Relaxed surfaces of GdIr2Ga2 (P4/nmm)

Miller indices refer to the conventional cell with roughly a = 4.3 Å, c = 10.2 Å. A slab's termination, or an adsorbate's site, needn't be the most stable one. Unless it was free, the lattice is the bulk crystal's, which may come from another functional.

A (001) slab (8 Ga, 4 Gd and 8 Ir atoms), relaxed in RPBE with the first 12 atoms held:
20
Lattice="6.0651 0 0 0 6.064 0 0 0 24.6176" pbc="T T F"
Ga 0 1.516 6.577
Ga 3.033 4.548 6.577
Ir 1.516 0 7.817
Ir 4.549 0 7.817
Ir 1.516 3.032 7.817
Ir 4.549 3.032 7.817
Ga 3.033 1.516 9.083
Ga 0 4.548 9.083
Gd 0 1.516 10.189
Gd 3.033 4.548 10.189
Ir 3.033 1.516 11.561
Ir 0 4.548 11.561
Ga 1.516 0 12.907
Ga 4.549 0 12.907
Ga 1.516 3.032 12.907
Ga 4.549 3.032 12.907
Ir 0 1.516 14.414
Ir 3.033 4.548 14.414
Gd 3.033 1.516 15.19
Gd 0 4.548 15.19

A (001) slab with C added as an adsorbate (1 C, 8 Ga, 4 Gd and 8 Ir atoms), relaxed in RPBE with the first 12 atoms held:
21
Lattice="0 6.064 0 -6.0651 0 0 0 0 24.6176" pbc="T T F"
Ga 0 1.516 6.577
Ga -3.033 4.548 6.577
Ir -4.549 0 7.817
Ir -1.516 0 7.817
Ir -4.549 3.032 7.817
Ir -1.516 3.032 7.817
Ga -3.033 1.516 9.083
Ga 0 4.548 9.083
Gd 0 1.516 10.189
Gd -3.033 4.548 10.189
Ir -3.033 1.516 11.561
Ir 0 4.548 11.561
Ga -4.555 0.007 12.866
Ga -1.47 2.986 12.881
Ga -4.52 3.077 12.933
Ga -1.561 6.035 12.933
Ir -6.058 1.509 14.345
Ir -2.953 4.468 14.543
Gd -3.207 1.519 15.313
Gd -0.003 4.722 15.312
C -3.746 5.26 15.992

A (001) slab with C added as an adsorbate (1 C, 8 Ga, 4 Gd and 8 Ir atoms, net moment 0.1 μB), relaxed in RPBE with the first 12 atoms held:
21
Lattice="0 6.064 0 -6.0651 0 0 0 0 24.6176" pbc="T T F"
Ga 0 1.516 6.577
Ga -3.033 4.548 6.577
Ir -4.549 0 7.817
Ir -1.516 0 7.817
Ir -4.549 3.032 7.817
Ir -1.516 3.032 7.817
Ga -3.033 1.516 9.083
Ga 0 4.548 9.083
Gd 0 1.516 10.189
Gd -3.033 4.548 10.189
Ir -3.033 1.516 11.561
Ir 0 4.548 11.561
Ga -4.573 0.016 12.894
Ga -1.492 0.016 12.894
Ga -4.522 3.062 12.917
Ga -1.543 3.062 12.917
Ir -3.033 4.599 14.372
Ir 0 1.537 14.531
Gd -3.033 1.393 15.258
Gd 0 4.526 15.311
C 0 0.791 16.17
